Relaxed point defects in Co3As2O6 (Pbam)

Each is one defect in a periodic cell, named by the atoms that it adds and removes. Nearby atoms may have rearranged, and its site needn't be the most stable one. Unless it was free, the lattice is the bulk crystal's, which may come from another functional.

One interstitial O atom (As16Co24O49), relaxed in r2SCAN+U with the lattice free:
89
Lattice="6.1568 -0.0046 7.8936 6.1568 -0.0046 -7.8936 18.4599 14.4409 0" pbc="T T T"
O 8.72 1.487 -6.523
O 22.043 12.925 -6.533
Co 9.644 3.211 -6.202
Co 21.148 11.192 -6.205
O 11.364 2.865 -5.321
O 19.426 11.552 -5.321
O 10.245 0.873 -3.952
As 5.605 1.802 -3.952
As 14.772 5.369 -3.952
O 13.163 6.092 -3.952
O 17.399 8.052 -3.952
O 14.577 8.515 -3.952
As 16.078 9.146 -3.952
As 25.186 12.613 -3.952
O 20.54 13.54 -3.952
O 11.364 2.865 -2.584
O 8.286 4.327 -2.585
O 14.457 4.265 -2.583
O 16.368 10.141 -2.573
O 22.489 10.083 -2.588
O 19.426 11.552 -2.584
Co 12.375 7.209 -2.512
Co 18.472 7.179 -2.483
Co 21.547 14.437 -2.492
Co 27.701 14.422 -2.492
Co 9.644 3.211 -1.703
Co 6.571 3.977 -1.685
Co 12.726 3.98 -1.707
Co 24.212 10.407 -1.711
Co 21.148 11.192 -1.7
Co 18.106 10.462 -1.647
O 8.72 1.487 -1.382
O 11.83 5.715 -1.363
O 17.97 5.694 -1.356
O 18.987 8.712 -1.414
O 22.043 12.925 -1.371
O 12.746 8.684 -1.292
As 7.589 1.398 -0.009
As 13.746 1.394 -0.003
O 7.227 3.143 0
O 13.383 3.138 -0.011
O 10.312 4.045 -0.02
O 16.468 4.04 0.009
As 10.672 5.793 -0.023
As 16.828 5.788 0.012
As 13.943 8.61 0.009
As 20.099 8.606 -0.02
O 14.304 10.363 0.002
O 20.461 10.359 -0.013
O 17.39 11.268 0.012
O 23.547 11.264 -0.024
As 17.031 13.017 0.005
As 23.187 13.013 -0.016
O 8.761 1.474 1.328
O 11.813 5.699 1.345
O 18.902 8.679 1.281
O 22.038 12.923 1.342
O 17.987 5.711 1.352
O 12.83 8.717 1.403
Co 24.263 10.457 1.636
Co 9.662 3.206 1.671
Co 6.569 3.985 1.696
Co 12.728 3.972 1.674
Co 18.056 10.411 1.7
Co 21.106 11.208 1.668
Co 12.315 7.183 2.472
Co 18.532 7.204 2.501
Co 21.544 14.426 2.481
Co 27.704 14.432 2.481
O 11.379 2.869 2.572
O 8.3 4.269 2.572
O 14.443 4.322 2.574
O 16.332 10.087 2.577
O 22.525 10.136 2.562
O 19.402 11.549 2.565
O 10.245 0.887 3.941
As 5.598 1.802 3.941
As 14.823 5.395 3.941
O 13.293 6.299 3.941
O 17.5 8.127 3.941
As 15.971 8.996 3.941
As 25.19 12.621 3.941
O 20.556 13.505 3.941
O 11.379 2.869 5.311
O 19.402 11.549 5.318
Co 9.662 3.206 6.211
Co 21.106 11.208 6.214
O 22.038 12.923 6.541
O 8.761 1.474 6.555
